Relaxed point defects in Nb3Ge (Pm-3n)

Each is one defect in a periodic cell, named by the atoms that it adds and removes. Nearby atoms may have rearranged, and its site needn't be the most stable one. Unless it was free, the lattice is the bulk crystal's, which may come from another functional.

Sb in place of one Ge atom (Ge15Nb48Sb), relaxed in r2SCAN:
64
Lattice="10.2939 0 0 0 10.2939 0 0 0 10.2939" pbc="T T T"
Sb 0 0 0
Ge 5.147 0 0
Nb 2.63 1.308 0
Nb 7.664 1.308 0
Nb 2.571 3.863 0
Nb 7.723 3.863 0
Ge 0 5.147 0
Ge 5.147 5.147 0
Nb 2.571 6.43 0
Nb 7.723 6.43 0
Nb 2.63 8.986 0
Nb 7.664 8.986 0
Nb 0 2.63 1.308
Nb 5.147 2.579 1.282
Nb 0 7.664 1.308
Nb 5.147 7.715 1.282
Nb 1.308 0 2.63
Nb 3.863 0 2.571
Nb 6.43 0 2.571
Nb 8.986 0 2.63
Ge 2.573 2.573 2.573
Ge 7.72 2.573 2.573
Nb 1.282 5.147 2.579
Nb 3.871 5.147 2.578
Nb 6.423 5.147 2.578
Nb 9.012 5.147 2.579
Ge 2.573 7.72 2.573
Ge 7.72 7.72 2.573
Nb 0 2.571 3.863
Nb 5.147 2.578 3.871
Nb 0 7.723 3.863
Nb 5.147 7.716 3.871
Ge 0 0 5.147
Ge 5.147 0 5.147
Nb 2.579 1.282 5.147
Nb 7.715 1.282 5.147
Nb 2.578 3.871 5.147
Nb 7.716 3.871 5.147
Ge 0 5.147 5.147
Ge 5.147 5.147 5.147
Nb 2.578 6.423 5.147
Nb 7.716 6.423 5.147
Nb 2.579 9.012 5.147
Nb 7.715 9.012 5.147
Nb 0 2.571 6.43
Nb 5.147 2.578 6.423
Nb 0 7.723 6.43
Nb 5.147 7.716 6.423
Nb 1.308 0 7.664
Nb 3.863 0 7.723
Nb 6.43 0 7.723
Nb 8.986 0 7.664
Ge 2.573 2.573 7.72
Ge 7.72 2.573 7.72
Nb 1.282 5.147 7.715
Nb 3.871 5.147 7.716
Nb 6.423 5.147 7.716
Nb 9.012 5.147 7.715
Ge 2.573 7.72 7.72
Ge 7.72 7.72 7.72
Nb 0 2.63 8.986
Nb 5.147 2.579 9.012
Nb 0 7.664 8.986
Nb 5.147 7.715 9.012
